Relaxed structures: I41/amd Sn(110) on Pm-3m Ni3Ge(110)

7 cells of Sn(110) on 5 of Ni3Ge(110), with [1-1-3] along [1-11]; the film is strained by −1.3% and −3.4% in the plane and +2.0% along its normal. The learned potential PET-MAD placed the film on the substrate, for up to three pairs of terminations. DFT then relaxed up to 6 Å on each side of the interface, with the rest of the substrate held and the rest of the film rigid, and the same atoms of each slab alone.

The interface (Ge25Ni75Sn42), relaxed in r2SCAN+rVV10:
142
Lattice="3.5231 4.9824 0 -10.5693 9.9649 0 0 0 38.4" pbc="T T F"
Ni 0.001 0.003 7.507
Ge 0 2.494 7.489
Ni -3.523 4.985 7.507
Ni 0.001 4.985 7.507
Ge -7.046 7.477 7.489
Ge -3.523 7.477 7.489
Ge 0 7.477 7.489
Ni -7.046 9.968 7.507
Ni -3.523 9.968 7.507
Ge -7.046 12.459 7.489
Ni -1.762 3.729 8.615
Ni 1.761 3.729 8.615
Ni -5.285 6.242 8.614
Ni -1.762 6.242 8.614
Ni 1.762 6.242 8.614
Ni -8.808 8.711 8.615
Ni -5.285 8.711 8.615
Ni -1.762 8.711 8.615
Ni -8.808 11.225 8.614
Ni -5.285 11.225 8.614
Ge 0.001 0.001 9.908
Ni 0 2.493 9.918
Ge -3.522 4.983 9.908
Ge 0.001 4.983 9.908
Ni -7.046 7.475 9.918
Ni -3.523 7.475 9.918
Ni 0 7.475 9.918
Ge -7.045 9.966 9.908
Ge -3.522 9.966 9.908
Ni -7.046 12.458 9.918
Ni -1.762 3.738 11.134
Ni 1.761 3.738 11.134
Ni -5.285 6.227 11.134
Ni -1.762 6.227 11.134
Ni 1.761 6.227 11.134
Ni -8.808 8.721 11.134
Ni -5.285 8.721 11.134
Ni -1.762 8.721 11.134
Ni -8.808 11.21 11.134
Ni -5.285 11.21 11.134
Ni 0 0 12.38
Ge 0 2.491 12.38
Ni -3.523 4.982 12.38
Ni 0 4.982 12.38
Ge -7.046 7.474 12.38
Ge -3.523 7.474 12.38
Ge 0 7.474 12.38
Ni -7.046 9.965 12.38
Ni -3.523 9.965 12.38
Ge -7.046 12.456 12.38
Ni -1.764 3.733 13.621
Ni 1.759 3.735 13.621
Ni -5.285 6.228 13.619
Ni -1.761 6.227 13.622
Ni 1.755 6.228 13.622
Ni -8.806 8.716 13.618
Ni -5.284 8.719 13.621
Ni -1.762 8.718 13.619
Ni -8.807 11.212 13.619
Ni -5.285 11.213 13.623
Ni -0.006 2.485 14.871
Ge -3.523 4.978 14.86
Ge -0.009 4.981 14.863
Ge 3.519 4.979 14.851
Ni -7.041 7.474 14.875
Ni -3.525 7.47 14.869
Ni -0.007 7.474 14.881
Ge -7.04 9.968 14.853
Ge -3.525 9.968 14.858
Ni -7.048 12.46 14.879
Ni -1.761 3.72 16.104
Ni 1.748 3.724 16.103
Ni -5.277 6.227 16.101
Ni -1.772 6.235 16.109
Ni 1.752 6.228 16.103
Ni -8.797 8.72 16.092
Ni -5.279 8.715 16.103
Ni -1.779 8.714 16.098
Ni -8.815 11.213 16.095
Ni -5.281 11.234 16.107
Ni -3.521 4.952 17.307
Ni -0.012 4.98 17.313
Ni -7.034 9.985 17.298
Ni -3.537 9.986 17.316
Ni -7.054 14.932 17.308
Ge -0.017 2.467 17.38
Ge -7.01 7.478 17.392
Ge -3.532 7.474 17.389
Ge -0.022 7.465 17.406
Ge -7.054 12.473 17.384
Ni -8.77 8.728 18.541
Ni -1.736 3.698 18.583
Ni 1.719 3.713 18.578
Ni -5.252 6.221 18.576
Ni -1.799 6.209 18.589
Ni 1.748 6.215 18.585
Ni -5.287 8.743 18.593
Ni -1.799 8.713 18.566
Ni -8.813 11.216 18.555
Ni -5.299 11.263 18.592
Sn -3.515 4.821 19.993
Sn -0.012 5.031 20.005
Sn -7.05 10.037 19.983
Sn -3.531 10.061 20.008
Sn -7.064 14.85 19.982
Sn -5.13 7.442 20.835
Sn 1.552 2.439 20.864
Sn -1.49 2.483 20.909
Sn -1.935 7.488 20.857
Sn -5.26 12.561 20.889
Sn 0.163 6.133 22.761
Sn -3.365 5.468 22.889
Sn -6.797 8.902 22.86
Sn -2.921 9.68 22.997
Sn -7.228 12.085 23.199
Sn -1.315 3.902 24.634
Sn 1.973 4.531 24.578
Sn -4.407 7.579 24.699
Sn -0.9 8.129 24.712
Sn -9.235 10.29 24.715
Sn -4.227 11.755 24.753
Sn -1.6 1.759 26.778
Sn 1.42 2.47 26.778
Sn -4.116 5.317 26.778
Sn -1.097 6.029 26.778
Sn -6.633 8.876 26.778
Sn -3.613 9.588 26.778
Sn -6.13 13.147 26.778
Sn -2.867 3.535 28.928
Sn 0.153 4.246 28.928
Sn 3.172 4.958 28.928
Sn -5.384 7.093 28.928
Sn -2.364 7.805 28.928
Sn -7.9 10.652 28.928
Sn -4.88 11.364 28.928
Sn -0.089 2.11 30.983
Sn -2.605 5.668 30.983
Sn 0.414 6.38 30.983
Sn -8.142 8.516 30.983
Sn -5.122 9.227 30.983
Sn -2.102 9.939 30.983
Sn -7.638 12.786 30.983

The strained slab of I41/amd Sn(110) alone (Sn42), relaxed in r2SCAN+rVV10:
42
Lattice="3.5231 4.9824 0 -10.5693 9.9649 0 0 0 24" pbc="T T F"
Sn -2.567 3.365 6.685
Sn 0.453 4.077 6.685
Sn -5.084 6.924 6.685
Sn -2.064 7.636 6.685
Sn -7.6 10.483 6.685
Sn -4.581 11.195 6.685
Sn -7.097 14.753 6.685
Sn -0.498 1.936 8.692
Sn -3.014 5.495 8.692
Sn 0.006 6.206 8.692
Sn -8.551 8.342 8.692
Sn -5.531 9.054 8.692
Sn -2.511 9.765 8.692
Sn -8.047 12.612 8.692
Sn -1.256 3.852 10.921
Sn 1.764 4.564 10.921
Sn -6.792 6.699 10.92
Sn -3.773 7.411 10.921
Sn -0.753 8.123 10.92
Sn -9.309 10.258 10.921
Sn -6.289 10.97 10.921
Sn 1.126 2.445 13.031
Sn -4.41 5.292 13.031
Sn -1.39 6.004 13.031
Sn 1.629 6.716 13.031
Sn -6.927 8.851 13.031
Sn -3.907 9.563 13.031
Sn -6.423 13.122 13.031
Sn -3.161 3.51 15.181
Sn -0.141 4.221 15.181
Sn 2.879 4.933 15.181
Sn -5.677 7.068 15.181
Sn -2.658 7.78 15.181
Sn -8.194 10.627 15.181
Sn -5.174 11.339 15.181
Sn -0.383 2.085 17.236
Sn -2.899 5.643 17.236
Sn 0.121 6.355 17.236
Sn -8.435 8.491 17.236
Sn -5.416 9.202 17.236
Sn -2.396 9.914 17.236
Sn -7.932 12.761 17.236

The interface (Ge25Ni75Sn42), relaxed in r2SCAN+rVV10:
142
Lattice="3.5231 4.9824 0 -10.5693 9.9649 0 0 0 38.4" pbc="T T F"
Ni -1.76 3.726 7.417
Ni 1.763 3.726 7.417
Ni -5.285 6.247 7.418
Ni -1.761 6.247 7.418
Ni 1.762 6.247 7.418
Ni -8.806 8.709 7.417
Ni -5.283 8.709 7.417
Ni -1.76 8.709 7.417
Ni -8.808 11.229 7.418
Ni -5.285 11.229 7.418
Ge 0.001 0.003 8.426
Ge -3.522 4.985 8.426
Ge 0.001 4.985 8.426
Ge -7.045 9.967 8.426
Ge -3.522 9.967 8.426
Ni 0.001 2.495 8.546
Ni -7.045 7.477 8.546
Ni -3.522 7.477 8.546
Ni 0.001 7.477 8.546
Ni -7.045 12.46 8.546
Ni -1.761 3.744 9.793
Ni 1.762 3.744 9.793
Ni -5.284 6.226 9.793
Ni -1.761 6.226 9.793
Ni 1.762 6.226 9.793
Ni -8.807 8.726 9.793
Ni -5.284 8.726 9.793
Ni -1.761 8.726 9.793
Ni -8.807 11.208 9.793
Ni -5.284 11.208 9.793
Ni 0 0.001 10.984
Ge 0.001 2.493 11.007
Ni -3.523 4.984 10.984
Ni 0 4.984 10.984
Ge -7.045 7.475 11.007
Ge -3.522 7.475 11.007
Ge 0.001 7.475 11.007
Ni -7.046 9.966 10.984
Ni -3.523 9.966 10.984
Ge -7.045 12.457 11.007
Ni -1.762 3.737 12.243
Ni 1.762 3.737 12.243
Ni -5.285 6.228 12.243
Ni -1.762 6.228 12.243
Ni 1.762 6.228 12.243
Ni -8.808 8.719 12.243
Ni -5.285 8.719 12.243
Ni -1.762 8.719 12.243
Ni -8.808 11.21 12.243
Ni -5.285 11.21 12.243
Ni -0.005 2.485 13.498
Ge -3.52 4.987 13.457
Ge -0.005 4.985 13.459
Ge 3.514 4.981 13.453
Ni -7.044 7.477 13.498
Ni -3.517 7.476 13.505
Ni -0.002 7.471 13.501
Ge -7.044 9.963 13.454
Ge -3.516 9.965 13.463
Ni -7.049 12.451 13.496
Ni -1.767 3.749 14.711
Ni 1.751 3.737 14.721
Ni -5.277 6.238 14.732
Ni -8.815 8.723 14.728
Ni -5.272 8.72 14.742
Ni -1.751 8.728 14.731
Ni -8.816 11.202 14.736
Ni -5.282 11.206 14.733
Ni -1.755 6.248 14.768
Ni 1.747 6.238 14.758
Ni -3.512 5.002 15.944
Ni 3.496 4.984 15.946
Ni -7.042 9.947 15.947
Ge -0.025 2.471 15.966
Ni -0.003 4.98 15.953
Ge -7.039 7.477 15.958
Ge -3.503 7.482 16.013
Ge -0.005 7.47 16.009
Ni -3.512 9.967 15.954
Ge -7.05 12.436 15.95
Ni -1.767 3.712 17.185
Ni 1.753 3.678 17.201
Ni -5.279 6.267 17.24
Ni -8.833 8.701 17.214
Ni -1.752 8.711 17.245
Ni -8.813 11.167 17.232
Ni -5.283 11.205 17.236
Ni -1.704 6.239 17.34
Ni 1.691 6.183 17.323
Ni -5.251 8.73 17.272
Ge -3.564 5.052 18.297
Ge -7.043 9.961 18.328
Ge -3.495 10.039 18.346
Ge -7.063 14.858 18.317
Ge 0 4.793 18.353
Ni 0.01 2.4 18.501
Ni -7.105 7.513 18.495
Ni -7.078 12.417 18.501
Ni -3.529 7.512 18.686
Ni 0.14 7.662 18.694
Sn -1.528 6.453 20.123
Sn -1.589 1.75 20.304
Sn -8.809 12.109 20.296
Sn -5.374 12.556 20.304
Sn -5.589 7.831 20.392
Sn -2.911 9.012 20.876
Sn -3.357 4.248 20.967
Sn 2.061 4.405 22.198
Sn -5.975 10.302 22.241
Sn -9.005 9.828 22.261
Sn -0.772 3.495 22.728
Sn -3.128 11.234 22.822
Sn -3.643 6.814 22.915
Sn -0.612 7.387 23.113
Sn -7.16 12.249 24.648
Sn 0.5 1.611 24.682
Sn -7.849 8.135 24.747
Sn -4.832 8.813 24.748
Sn -2.113 5.095 24.831
Sn 1.128 5.77 24.796
Sn -1.742 9.47 24.823
Sn -2.438 3.032 26.882
Sn 0.582 3.744 26.882
Sn -4.954 6.591 26.882
Sn -1.934 7.303 26.882
Sn -7.471 10.15 26.882
Sn -4.451 10.861 26.882
Sn -6.967 14.42 26.882
Sn -1.188 1.249 29.032
Sn -3.705 4.808 29.032
Sn -0.685 5.52 29.032
Sn -6.221 8.367 29.032
Sn -3.202 9.079 29.032
Sn -8.738 11.926 29.032
Sn -5.718 12.637 29.032
Sn -0.927 3.383 31.087
Sn 2.093 4.095 31.087
Sn -6.463 6.23 31.087
Sn -3.443 6.942 31.087
Sn -0.423 7.654 31.087
Sn -8.98 9.789 31.087
Sn -5.96 10.501 31.087
